Relaxed surfaces of MgSiPt (Pnma)

Miller indices refer to the conventional cell with roughly a = 6.4 Å, b = 4.0 Å, c = 7.2 Å. A slab's termination, or an adsorbate's site, needn't be the most stable one. Unless it was free, the lattice is the bulk crystal's, which may come from another functional.

A (101) slab (8 Mg, 8 Pt and 8 Si atoms), relaxed in RPBE:
24
Lattice="4.0613 0 0 0 9.9766 0 0 0 22.7599" pbc="T T F"
Mg 3.046 2.308 7.316
Pt 1.015 0.289 7.445
Mg 1.015 7.462 7.54
Si 3.046 5.258 7.81
Pt 1.015 4.064 8.339
Si 3.046 9.464 8.372
Si 1.015 1.811 9.374
Pt 3.046 7.205 9.365
Si 1.015 5.909 10.09
Mg 3.046 3.762 10.413
Pt 3.046 0.944 10.493
Mg 1.015 8.908 10.591
Mg 3.046 6.757 12.169
Mg 1.015 1.926 12.347
Pt 1.015 4.744 12.267
Si 3.046 9.756 12.67
Si 3.046 3.877 13.386
Pt 1.015 8.46 13.395
Pt 3.046 1.625 14.421
Si 1.015 6.201 14.388
Si 1.015 0.431 14.95
Mg 3.046 8.203 15.22
Pt 3.046 5.399 15.315
Mg 1.015 3.38 15.444

A (101) slab with H added as an adsorbate (1 H, 16 Mg, 16 Pt and 16 Si atoms), relaxed in RPBE with the first 28 atoms held:
49
Lattice="8.1227 0 0 0 9.9766 0 0 0 22.7599" pbc="T T F"
Mg 3.046 2.308 6.066
Mg 7.107 2.308 6.066
Pt 1.015 0.289 6.195
Pt 5.077 0.289 6.195
Mg 1.015 7.462 6.29
Mg 5.077 7.462 6.29
Si 3.046 5.258 6.56
Si 7.107 5.258 6.56
Pt 1.015 4.064 7.089
Pt 5.077 4.064 7.089
Si 3.046 9.464 7.122
Si 7.107 9.464 7.122
Si 1.015 1.811 8.124
Si 5.077 1.811 8.124
Pt 3.046 7.205 8.115
Pt 7.107 7.205 8.115
Si 1.015 5.909 8.84
Si 5.077 5.909 8.84
Pt 3.046 0.944 9.243
Pt 7.107 0.944 9.243
Mg 3.046 3.762 9.163
Mg 7.107 3.762 9.163
Mg 1.015 8.908 9.341
Mg 5.077 8.908 9.341
Mg 3.046 6.757 10.919
Mg 7.107 6.757 10.919
Pt 1.015 4.744 11.017
Pt 5.077 4.744 11.017
Mg 1.044 1.934 11.106
Mg 5.048 1.934 11.106
Si 3.046 9.729 11.419
Si 7.107 9.745 11.429
Si 7.107 3.881 12.118
Pt 1.022 8.424 12.169
Pt 5.07 8.424 12.169
Si 3.046 3.956 12.253
Pt 7.107 1.636 13.145
Si 1.003 6.153 13.102
Si 5.089 6.153 13.102
Pt 3.046 1.607 13.19
Si 1.001 0.423 13.681
Si 5.091 0.423 13.681
Mg 7.107 8.162 13.971
Pt 7.107 5.362 14.065
Mg 3.046 8.3 14.075
Mg 1.042 3.384 14.204
Mg 5.05 3.384 14.204
Pt 3.046 5.563 14.172
H 3.046 6.74 15.439

A (101) slab with H added as an adsorbate (1 H, 16 Mg, 16 Pt and 16 Si atoms), relaxed in RPBE with the first 28 atoms held:
49
Lattice="8.1227 0 0 0 9.9766 0 0 0 22.7599" pbc="T T F"
Mg 3.046 2.308 6.066
Mg 7.107 2.308 6.066
Pt 1.015 0.289 6.195
Pt 5.077 0.289 6.195
Mg 1.015 7.462 6.29
Mg 5.077 7.462 6.29
Si 3.046 5.258 6.56
Si 7.107 5.258 6.56
Pt 1.015 4.064 7.089
Pt 5.077 4.064 7.089
Si 3.046 9.464 7.122
Si 7.107 9.464 7.122
Si 1.015 1.811 8.124
Si 5.077 1.811 8.124
Pt 3.046 7.205 8.115
Pt 7.107 7.205 8.115
Si 1.015 5.909 8.84
Si 5.077 5.909 8.84
Pt 3.046 0.944 9.243
Pt 7.107 0.944 9.243
Mg 3.046 3.762 9.163
Mg 7.107 3.762 9.163
Mg 1.015 8.908 9.341
Mg 5.077 8.908 9.341
Mg 3.046 6.757 10.919
Mg 7.107 6.757 10.919
Pt 1.015 4.744 11.017
Pt 5.077 4.744 11.017
Mg 1.015 1.886 11.103
Mg 5.077 1.915 11.094
Si 3.056 9.73 11.396
Si 7.098 9.73 11.396
Si 3.049 3.858 12.114
Si 7.105 3.858 12.114
Pt 5.077 8.44 12.105
Pt 1.015 8.561 12.232
Si 5.077 6.197 13.145
Pt 3.03 1.587 13.16
Pt 7.123 1.587 13.16
Si 1.015 6.275 13.173
Si 5.077 0.437 13.675
Si 1.015 0.461 13.957
Pt 3.038 5.392 14.03
Pt 7.115 5.392 14.03
Mg 3.09 8.205 13.957
Mg 7.063 8.205 13.957
Mg 1.015 3.4 14.173
Mg 5.077 3.363 14.152
H 1.015 9.913 15.401

A (101) slab with CO added as an adsorbate (1 C, 16 Mg, 1 O, 16 Pt and 16 Si atoms), relaxed in RPBE with the first 28 atoms held:
50
Lattice="8.1227 0 0 0 9.9766 0 0 0 22.7599" pbc="T T F"
Mg 3.046 2.308 6.066
Mg 7.107 2.308 6.066
Pt 1.015 0.289 6.195
Pt 5.077 0.289 6.195
Mg 1.015 7.462 6.29
Mg 5.077 7.462 6.29
Si 3.046 5.258 6.56
Si 7.107 5.258 6.56
Pt 1.015 4.064 7.089
Pt 5.077 4.064 7.089
Si 3.046 9.464 7.122
Si 7.107 9.464 7.122
Si 1.015 1.811 8.124
Si 5.077 1.811 8.124
Pt 3.046 7.205 8.115
Pt 7.107 7.205 8.115
Si 1.015 5.909 8.84
Si 5.077 5.909 8.84
Pt 3.046 0.944 9.243
Pt 7.107 0.944 9.243
Mg 3.046 3.762 9.163
Mg 7.107 3.762 9.163
Mg 1.015 8.908 9.341
Mg 5.077 8.908 9.341
Mg 3.046 6.757 10.919
Mg 7.107 6.757 10.919
Pt 1.015 4.744 11.017
Pt 5.077 4.744 11.017
Mg 1.036 1.943 11.085
Mg 5.056 1.943 11.085
Si 7.107 9.701 11.409
Si 3.046 9.776 11.459
Si 7.107 3.838 12.075
Pt 1.052 8.391 12.182
Pt 5.04 8.391 12.182
Si 3.046 4.031 12.274
Pt 7.107 1.585 13.127
Pt 3.046 1.69 13.15
Si 1.12 6.102 13.158
Si 4.972 6.102 13.158
Si 1.043 0.412 13.646
Si 5.049 0.412 13.646
Mg 7.107 8.14 13.94
Pt 7.107 5.369 13.954
Mg 3.046 8.078 14.001
Mg 0.958 3.337 14.222
Mg 5.134 3.337 14.222
Pt 3.046 5.258 14.497
C 3.046 5.333 16.427
O 3.046 5.384 17.591

A (101) slab with CO added as an adsorbate (1 C, 16 Mg, 1 O, 16 Pt and 16 Si atoms), relaxed in RPBE with the first 28 atoms held:
50
Lattice="8.1227 0 0 0 9.9766 0 0 0 22.7599" pbc="T T F"
Mg 3.046 2.308 6.066
Mg 7.107 2.308 6.066
Pt 1.015 0.289 6.195
Pt 5.077 0.289 6.195
Mg 1.015 7.462 6.29
Mg 5.077 7.462 6.29
Si 3.046 5.258 6.56
Si 7.107 5.258 6.56
Pt 1.015 4.064 7.089
Pt 5.077 4.064 7.089
Si 3.046 9.464 7.122
Si 7.107 9.464 7.122
Si 1.015 1.811 8.124
Si 5.077 1.811 8.124
Pt 3.046 7.205 8.115
Pt 7.107 7.205 8.115
Si 1.015 5.909 8.84
Si 5.077 5.909 8.84
Pt 3.046 0.944 9.243
Pt 7.107 0.944 9.243
Mg 3.046 3.762 9.163
Mg 7.107 3.762 9.163
Mg 1.015 8.908 9.341
Mg 5.077 8.908 9.341
Mg 3.046 6.757 10.919
Mg 7.107 6.757 10.919
Pt 1.015 4.744 11.017
Pt 5.077 4.744 11.017
Mg 1.031 1.946 11.079
Mg 5.061 1.946 11.079
Si 7.107 9.694 11.414
Si 3.046 9.758 11.439
Si 7.107 3.863 12.085
Pt 1.051 8.385 12.208
Pt 5.041 8.385 12.208
Si 3.046 3.991 12.251
Pt 7.107 1.606 13.11
Pt 3.046 1.666 13.149
Si 1.086 6.099 13.141
Si 5.006 6.099 13.141
Si 1.016 0.429 13.632
Si 5.076 0.429 13.632
Mg 7.107 8.118 13.949
Pt 7.107 5.352 14.007
Mg 3.046 8.351 14.085
Mg 0.968 3.325 14.22
Mg 5.124 3.325 14.22
Pt 3.046 5.308 14.394
C 3.046 6.52 15.918
O 3.046 7.69 16.21

A (101) slab (16 Mg, 16 Pt and 16 Si atoms), relaxed in RPBE with the first 28 atoms held:
48
Lattice="8.1227 0 0 0 9.9766 0 0 0 22.7599" pbc="T T F"
Mg 3.046 2.308 6.066
Mg 7.107 2.308 6.066
Pt 1.015 0.289 6.195
Pt 5.077 0.289 6.195
Mg 1.015 7.462 6.29
Mg 5.077 7.462 6.29
Si 3.046 5.258 6.56
Si 7.107 5.258 6.56
Pt 1.015 4.064 7.089
Pt 5.077 4.064 7.089
Si 3.046 9.464 7.122
Si 7.107 9.464 7.122
Si 1.015 1.811 8.124
Si 5.077 1.811 8.124
Pt 3.046 7.205 8.115
Pt 7.107 7.205 8.115
Si 1.015 5.909 8.84
Si 5.077 5.909 8.84
Pt 3.046 0.944 9.243
Pt 7.107 0.944 9.243
Mg 3.046 3.762 9.163
Mg 7.107 3.762 9.163
Mg 1.015 8.908 9.341
Mg 5.077 8.908 9.341
Mg 3.046 6.757 10.919
Mg 7.107 6.757 10.919
Pt 1.015 4.744 11.017
Pt 5.077 4.744 11.017
Mg 1.015 1.92 11.089
Mg 5.077 1.92 11.089
Si 3.046 9.745 11.418
Si 7.107 9.744 11.418
Si 3.046 3.886 12.129
Si 7.107 3.886 12.129
Pt 1.015 8.458 12.154
Pt 5.077 8.458 12.154
Pt 3.046 1.626 13.159
Pt 7.107 1.626 13.159
Si 1.015 6.191 13.151
Si 5.077 6.191 13.151
Si 1.015 0.441 13.696
Si 5.077 0.441 13.696
Mg 3.046 8.206 13.969
Mg 7.107 8.206 13.969
Pt 3.046 5.392 14.067
Pt 7.107 5.392 14.067
Mg 1.015 3.373 14.197
Mg 5.077 3.373 14.197
